Relaxed point defects in Er2ZnS4 (Pnma)

Each is one defect in a periodic cell, named by the atoms that it adds and removes. Nearby atoms may have rearranged, and its site needn't be the most stable one. Unless it was free, the lattice is the bulk crystal's, which may come from another functional.

N in place of one S atom (Er16NS31Zn8, charge +1), loosely relaxed in r2SCAN:
56
Lattice="0 7.7912 -6.2698 0 7.7912 6.2698 13.3718 0 0" pbc="T T T"
Er 0.014 7.777 -6.204
S 2.28 7.619 -4.678
S 8.986 7.649 -4.685
S 12.494 5.813 -4.602
S 5.401 9.709 -4.505
Zn 1.311 5.676 -3.693
Er 6.8 7.777 -3.176
Er 6.737 3.875 -3.094
Er 10.27 5.823 -3.102
Er 6.681 11.654 -3.128
Er 3.233 9.42 -2.928
Zn 12.124 9.71 -2.554
S 7.929 5.846 -1.708
S 11.061 3.743 -1.58
S 4.505 3.791 -1.572
S 0.941 9.74 -1.615
S 4.394 11.521 -1.627
S 7.632 1.903 -1.485
S 4.616 7.838 -1.519
S 11.127 7.865 -1.5
S 7.657 9.739 -1.53
S 11.126 11.562 -1.512
S 1.205 5.931 -1.396
S 1.238 13.608 -1.374
Zn 5.47 1.917 -0.52
Zn 5.548 9.797 -0.498
Er 13.235 3.891 -0.063
N 1.751 4.878 -0.139
Er 9.818 1.921 0.043
Er 3.633 5.876 -0.03
Er 13.353 7.812 0.045
Er 13.349 11.674 0.013
Er 3.615 13.61 -0.013
Er 9.817 9.713 0.055
Zn 7.916 5.813 0.572
Zn 7.927 13.58 0.568
S 12.202 1.95 1.444
S 12.163 9.737 1.436
S 2.292 11.708 1.472
S 8.936 3.961 1.617
S 5.745 5.797 1.582
S 8.923 7.663 1.627
S 2.276 7.753 1.559
S 8.961 11.762 1.619
S 5.772 13.611 1.56
S 12.413 5.849 1.668
S 5.497 9.733 1.762
Zn 0.932 6.433 2.79
Er 10.191 5.817 3.208
Er 6.685 7.766 3.159
Er 3.165 9.781 3.184
Zn 12.13 9.67 3.71
S 7.856 5.806 4.572
S 4.434 7.877 4.691
S 0.917 9.688 4.675
S 11.142 7.835 4.785

N in place of one S atom (Er16NS31Zn8, charge +3), loosely relaxed in r2SCAN:
56
Lattice="0 7.7912 -6.2698 0 7.7912 6.2698 13.3718 0 0" pbc="T T T"
S 8.898 7.748 -4.672
S 2.122 7.741 -4.627
S 5.292 9.846 -4.361
Zn 0.765 6.315 -3.479
Er 6.614 7.819 -3.153
Er 6.686 3.904 -3.102
Er 10.207 5.857 -3.139
Er 2.845 9.703 -2.891
Zn 11.494 9.672 -2.841
S 7.874 5.897 -1.749
S 11.095 11.568 -1.665
S 4.376 3.782 -1.625
S 11.143 3.84 -1.571
S 4.399 7.863 -1.545
S 11.271 7.879 -1.528
S 7.614 9.762 -1.509
S 7.566 1.992 -1.434
S 1.268 5.892 -1.377
S 1.292 13.675 -1.375
N 1.341 9.898 -1.024
S 4.051 11.436 -1.042
Zn 5.454 2.1 -0.373
Zn 5.578 9.514 -0.431
Er 13.318 11.647 -0.294
Er 9.833 1.941 -0.078
Er 13.339 3.984 0.009
Er 0.223 7.986 -0.004
Er 3.609 5.763 0.06
Er 9.835 9.767 0.076
S 2.468 10.545 0.08
Er 3.559 13.931 0.063
Zn 7.913 5.886 0.507
Zn 7.92 13.658 0.547
S 12.193 1.946 1.345
S 12.243 9.851 1.356
S 9.059 4.045 1.494
S 12.415 13.546 1.485
S 5.715 13.62 1.533
S 2.193 3.931 1.626
S 5.8 5.822 1.602
S 12.483 5.997 1.562
S 2.338 7.609 1.629
S 8.948 7.726 1.567
S 8.92 11.8 1.6
S 5.486 9.703 1.818
Zn 1.211 5.809 2.6
Er 6.969 3.857 2.976
Er 10.307 5.934 3.073
Er 6.811 7.791 3.174
Er 3.23 9.5 3.281
Zn 12.186 9.832 3.635
S 7.941 5.792 4.531
S 11.134 7.944 4.641
S 0.961 9.811 4.643
S 4.577 7.902 4.804
Er 13.322 7.811 6.149

N in place of one S atom (Er16NS31Zn8, atomic moments summing to 0.6 μB), loosely relaxed in r2SCAN:
56
Lattice="0 7.7912 -6.2698 0 7.7912 6.2698 13.3718 0 0" pbc="T T T"
S 12.445 5.834 -4.673
S 8.962 7.686 -4.683
S 2.262 7.756 -4.727
S 5.348 9.752 -4.509
Zn 1.238 5.885 -3.689
Er 2.809 10.31 -3.594
Er 6.718 7.805 -3.202
Er 6.668 3.893 -3.122
Er 10.266 5.811 -3.09
Er 6.665 11.686 -3.127
Zn 12.175 9.707 -2.563
S 7.877 5.863 -1.733
S 4.348 11.56 -1.66
S 4.426 3.739 -1.574
S 0.995 9.727 -1.634
S 7.629 1.946 -1.508
S 11.19 3.821 -1.491
S 11.138 7.876 -1.518
S 7.581 9.736 -1.527
S 11.14 11.571 -1.538
S 1.241 5.829 -1.41
S 4.622 7.656 -1.391
S 1.22 13.598 -1.441
Zn 5.361 9.713 -0.591
Zn 5.468 1.907 -0.531
Er 9.88 1.978 0.007
Er 0.036 7.765 0.009
Er 9.832 9.735 0.019
Er 0.025 11.665 -0.002
Er 3.532 13.646 -0.013
Er 0.211 3.882 0.157
Er 3.369 5.512 0.228
Zn 7.919 5.822 0.547
Zn 7.935 13.631 0.55
S 12.218 1.921 1.426
N 2.071 4.132 1.438
S 12.186 9.726 1.41
S 5.737 5.849 1.508
S 5.752 13.63 1.513
S 8.915 3.976 1.612
S 12.438 5.829 1.615
S 2.255 7.623 1.572
S 8.935 7.678 1.589
S 2.263 11.802 1.553
S 8.933 11.774 1.613
S 5.477 9.743 1.708
Zn 1.274 5.662 2.531
Er 6.702 7.795 3.132
Er 3.127 9.695 3.099
Er 10.255 5.835 3.15
Zn 12.174 9.783 3.702
S 7.89 5.832 4.536
S 4.461 7.861 4.664
S 11.135 7.904 4.717
S 0.971 9.731 4.683
Er 0.012 7.766 6.243

N in place of one S atom (Er16NS31Zn8, charge +2, atomic moments summing to 0.7 μB), loosely relaxed in r2SCAN:
56
Lattice="0 7.7912 -6.2698 0 7.7912 6.2698 13.3718 0 0" pbc="T T T"
Er 0.001 7.781 -6.211
S 2.288 7.648 -4.685
S 8.985 7.639 -4.699
S 12.482 5.814 -4.603
S 5.4 9.723 -4.509
Zn 1.303 5.731 -3.805
Er 6.806 7.791 -3.195
Er 6.718 3.886 -3.101
Er 10.238 5.825 -3.111
Er 6.697 11.656 -3.133
Er 3.239 9.462 -2.935
Zn 12.109 9.708 -2.561
S 7.909 5.853 -1.716
S 11.02 3.729 -1.596
S 4.449 3.787 -1.564
S 0.935 9.709 -1.616
S 4.406 11.537 -1.627
S 7.605 1.928 -1.484
S 4.619 7.866 -1.535
S 11.125 7.857 -1.505
S 7.667 9.741 -1.542
S 11.124 11.557 -1.514
S 1.201 5.871 -1.409
S 1.246 13.614 -1.357
Zn 5.45 1.911 -0.518
Zn 5.571 9.821 -0.501
N 1.781 4.839 -0.203
Er 13.133 3.861 -0.085
Er 3.747 5.909 -0.06
Er 9.78 1.904 0.037
Er 13.346 11.674 -0.006
Er 3.639 13.617 -0.025
Er 13.302 7.851 0.056
Er 9.797 9.718 0.056
Zn 7.935 5.816 0.561
Zn 7.925 13.566 0.557
S 12.173 1.947 1.434
S 12.162 9.747 1.44
S 2.281 7.69 1.513
S 2.29 11.721 1.483
S 8.941 3.964 1.607
S 5.761 5.81 1.583
S 8.939 7.66 1.623
S 8.943 11.752 1.625
S 5.775 13.622 1.556
S 12.467 5.821 1.653
S 5.494 9.735 1.755
Zn 0.953 6.427 2.816
Er 3.165 9.747 3.149
Er 10.198 5.809 3.197
Er 6.707 7.782 3.161
Zn 12.125 9.67 3.711
S 7.871 5.811 4.562
S 4.432 7.878 4.673
S 0.921 9.73 4.689
S 11.148 7.836 4.774

N in place of one S atom (Er32NS63Zn16, charge -1), relaxed in r2SCAN:
112
Lattice="0 -7.7912 -12.5397 0 7.7912 -12.5397 13.3718 -7.7912 0" pbc="T T T"
Zn 1.224 -1.857 -22.513
Er 6.657 -3.877 -21.956
Zn 12.127 -5.821 -21.386
S 7.85 -1.91 -20.562
S 4.338 0.137 -20.462
S 0.941 1.99 -20.477
S 4.41 -3.986 -20.431
S 11.113 -7.678 -20.338
S 7.612 -5.818 -20.347
S 11.09 -3.976 -20.342
S 1.177 -1.932 -20.232
Zn 5.444 -5.815 -19.375
Er 3.55 -1.877 -18.889
Er 13.354 -11.669 -18.806
Er 9.807 -5.831 -18.785
Er 0.013 0.036 -18.838
Zn 7.879 -1.928 -18.279
S 12.165 -5.828 -17.409
S 2.237 -3.778 -17.299
S 5.721 -1.948 -17.296
S 2.226 -0.099 -17.27
S 12.43 -9.702 -17.216
S 8.942 -7.892 -17.206
S 8.908 -3.779 -17.217
S 5.47 -5.836 -17.095
Zn 1.221 -1.955 -16.206
Er 6.69 -7.785 -15.698
Er 3.115 -5.831 -15.723
Er 6.661 -3.884 -15.679
Er 10.213 -1.921 -15.668
Er 6.612 0.009 -15.655
Er 3.136 1.921 -15.661
Er 10.258 -9.77 -15.623
Zn 12.144 -5.85 -15.119
S 7.878 -9.734 -14.277
S 7.874 -1.94 -14.278
S 4.436 -7.695 -14.178
S 11.123 -7.696 -14.06
S 0.952 -5.844 -14.143
S 7.625 -5.838 -14.082
S 4.412 -4.009 -14.149
S 11.118 -3.99 -14.085
S 4.4 0.068 -14.127
S 11.106 0.141 -14.111
S 0.925 1.921 -14.124
S 7.604 1.951 -14.067
S 4.423 3.807 -14.136
S 11.194 -11.74 -14.025
S 1.177 5.833 -13.966
S 1.205 -1.986 -13.922
Zn 5.46 -5.849 -13.122
Zn 5.409 1.902 -13.111
Er 3.517 -9.701 -12.574
Er 13.337 -0.003 -12.572
Er 9.838 2.009 -12.556
Er 9.815 -5.847 -12.518
Er 13.364 -3.907 -12.539
Er 0.004 -0.053 -12.504
Er 0.255 -3.933 -12.332
Er 3.38 -2.241 -12.316
Zn 7.892 -9.71 -11.994
Zn 7.892 -1.926 -11.995
S 12.161 -13.649 -11.123
S 2.216 -7.799 -11.053
S 12.159 -5.855 -11.132
N 2.125 -3.661 -11.095
S 5.719 -9.721 -11.031
S 5.733 -1.932 -11.009
S 2.235 -0.153 -10.963
S 8.921 -0.076 -10.953
S 2.232 4.044 -10.995
S 8.907 -11.565 -10.946
S 12.442 -9.783 -10.891
S 8.872 -7.857 -10.929
S 8.918 -3.78 -10.949
S 12.421 -1.946 -10.945
S 5.389 -5.77 -10.846
S 5.459 1.962 -10.824
Zn 1.311 -2.151 -9.996
Er 2.885 -5.322 -9.823
Er 3.111 1.936 -9.451
Er 10.211 -9.711 -9.406
Er 6.551 -7.755 -9.39
Er 6.672 -3.879 -9.41
Er 10.224 -1.923 -9.398
Er 6.673 0.019 -9.419
Zn 12.118 -5.82 -8.852
S 7.881 -1.928 -8.001
S 4.37 -3.953 -7.947
S 4.428 0.119 -7.873
S 0.915 1.967 -7.889
S 11.092 -7.671 -7.805
S 7.56 -5.825 -7.79
S 11.095 -3.976 -7.804
S 1.197 -1.942 -7.706
Zn 5.339 -5.849 -6.869
Er 13.365 -11.675 -6.297
Er 13.351 -7.781 -6.294
Er 9.782 -5.833 -6.252
Er 3.532 -1.946 -6.304
Zn 7.913 -1.939 -5.715
S 12.146 -5.835 -4.872
S 2.231 -3.8 -4.752
S 5.74 -1.946 -4.757
S 2.222 -0.1 -4.754
S 12.412 -9.73 -4.684
S 8.89 -7.877 -4.675
S 8.923 -3.79 -4.661
S 5.447 -5.828 -4.571
Zn 1.207 -1.958 -3.709
Er 6.66 -3.903 -3.133
Zn 12.157 -5.765 -2.578
